Relaxed point defects in Bi2S3 (R-3m)

Each is one defect in a periodic cell, named by the atoms that it adds and removes. Nearby atoms may have rearranged, and its site needn't be the most stable one. Unless it was free, the lattice is the bulk crystal's, which may come from another functional.

One S vacancy (Bi24S35), relaxed in r2SCAN+rVV10:
59
Lattice="-12.0509 0 0 -2.0085 -8.1172 -9.364 -10.0424 -22.0323 -9.364" pbc="T T T"
Bi -20.094 -27.836 -16.851
Bi -16.057 -27.846 -16.85
Bi -12.054 -27.815 -16.937
S -12.053 -25.497 -15.467
S -20.105 -25.522 -15.423
S -16.047 -25.521 -15.424
S -20.083 -23.194 -12.656
S -16.065 -23.193 -12.659
S -12.054 -23.196 -12.66
S -10.04 -19.705 -12.667
S -18.058 -19.678 -12.638
S -14.078 -19.668 -12.638
S -12.092 -16.238 -12.63
S -7.994 -16.239 -12.636
Bi -12.055 -13.92 -11.251
Bi -8.03 -13.923 -11.255
Bi -20.072 -20.851 -11.244
Bi -16.066 -20.87 -11.247
Bi -12.063 -20.853 -11.239
Bi -10.038 -17.388 -11.233
Bi -17.951 -17.324 -11.216
Bi -14.172 -17.327 -11.209
Bi -16.069 -14.068 -11.223
S -14.05 -22.034 -9.372
S -10.048 -22.025 -9.381
S -16.071 -18.519 -9.37
S -12.066 -18.54 -9.396
S -8.019 -18.542 -9.394
S -18.042 -15.099 -9.381
S -14.094 -15.08 -9.367
S -10.042 -15.081 -9.359
S -16.066 -11.615 -9.385
S -12.055 -11.592 -9.359
S -8.031 -11.595 -9.356
Bi -4.016 -9.297 -7.551
Bi -16.066 -16.24 -7.453
Bi -12.048 -16.224 -7.508
Bi -8.04 -16.226 -7.512
Bi -10.041 -12.751 -7.516
Bi -6.027 -12.751 -7.501
Bi -14.057 -12.746 -7.486
Bi -12.046 -9.276 -7.527
Bi -8.039 -9.283 -7.521
S -16.066 -13.901 -6.057
S -12.051 -13.912 -6.07
S -8.035 -13.916 -6.076
S -6.021 -10.455 -6.092
S -14.061 -10.423 -6.078
S -10.043 -10.433 -6.085
S -12.064 -6.953 -6.092
S -8.033 -6.963 -6.072
S -4.008 -6.959 -6.103
S -12.077 -4.672 -3.272
S -3.989 -4.674 -3.273
S -8.035 -4.642 -3.309
Bi -12.061 -2.34 -1.873
Bi -8.037 -2.314 -1.87
Bi -4.002 -2.342 -1.865
S -8.036 -0.002 -0.002
